Relaxed structures: P42/mnm SnO2(100) on P63mc BeO(11-20)

4 cells of SnO2(100) on 3 of BeO(11-20), with [010] along [1-100]; the film is strained by +2.2% and −2.0% in the plane and +0.2% along its normal. The learned potential PET-MAD placed the film on the substrate, for up to three pairs of terminations. DFT then relaxed up to 6 Å on each side of the interface, with the rest of the substrate held and the rest of the film rigid, and the same atoms of each slab alone.

The strained slab of P42/mnm SnO2(100) alone (64 O and 32 Sn atoms), relaxed in r2SCAN+rVV10:
96
Lattice="0 4.657 0 -13.0987 0 0 0 0 32" pbc="T T F"
O -12.403 4.636 6.64
O -9.129 4.636 6.64
O -5.854 4.636 6.64
O -2.579 4.636 6.64
Sn -10.766 0.589 7.649
Sn -7.491 0.589 7.649
Sn -4.216 0.589 7.649
Sn -0.942 0.588 7.649
O -12.403 1.686 8.507
O -9.128 1.686 8.507
O -5.853 1.686 8.507
O -2.579 1.686 8.507
O -10.766 3.943 9.183
O -7.491 3.943 9.183
O -4.216 3.943 9.183
O -0.942 3.942 9.183
Sn -12.403 2.986 10.059
Sn -9.128 2.987 10.059
Sn -5.854 2.986 10.059
Sn -2.579 2.986 10.059
O -10.765 2.066 10.958
O -7.491 2.067 10.957
O -4.216 2.067 10.957
O -0.941 2.067 10.957
O -12.403 4.398 11.528
O -9.128 4.399 11.528
O -5.853 4.398 11.528
O -2.579 4.399 11.528
Sn -10.765 0.654 12.429
Sn -7.491 0.654 12.429
Sn -4.216 0.654 12.429
Sn -0.941 0.654 12.429
O -12.403 1.562 13.346
O -9.128 1.562 13.346
O -5.853 1.562 13.346
O -2.579 1.562 13.346
O -10.765 3.891 13.894
O -7.491 3.891 13.894
O -4.216 3.891 13.894
O -0.941 3.891 13.894
Sn -12.403 2.983 14.81
Sn -9.128 2.983 14.81
Sn -5.853 2.983 14.81
Sn -2.579 2.983 14.81
O -10.765 2.075 15.726
O -7.491 2.075 15.726
O -4.216 2.075 15.726
O -0.941 2.075 15.726
O -12.403 4.404 16.274
O -9.128 4.404 16.274
O -5.853 4.404 16.274
O -2.579 4.404 16.274
Sn -10.765 0.654 17.191
Sn -7.491 0.654 17.191
Sn -4.216 0.654 17.191
Sn -0.941 0.654 17.191
O -12.403 1.562 18.108
O -9.128 1.562 18.108
O -5.853 1.562 18.108
O -2.579 1.562 18.108
O -10.765 3.891 18.656
O -7.491 3.891 18.656
O -4.216 3.891 18.656
O -0.941 3.891 18.656
Sn -12.403 2.983 19.572
Sn -9.128 2.983 19.572
Sn -5.853 2.983 19.572
Sn -2.579 2.983 19.572
O -10.765 2.073 20.474
O -7.491 2.073 20.474
O -4.216 2.073 20.474
O -0.941 2.073 20.474
O -12.404 4.398 21.046
O -9.13 4.398 21.046
O -5.855 4.398 21.046
O -2.58 4.398 21.046
Sn -10.767 0.66 21.945
Sn -7.492 0.66 21.945
Sn -4.217 0.66 21.945
Sn -0.943 0.66 21.945
O -12.404 1.613 22.819
O -9.129 1.613 22.819
O -5.855 1.613 22.819
O -2.58 1.613 22.819
O -10.765 4.014 23.498
O -7.49 4.014 23.498
O -4.216 4.014 23.498
O -0.941 4.014 23.498
Sn -12.404 2.921 24.357
Sn -9.129 2.921 24.357
Sn -5.855 2.921 24.357
Sn -2.58 2.921 24.357
O -10.766 2.325 25.372
O -7.492 2.325 25.372
O -4.217 2.325 25.372
O -0.943 2.325 25.372
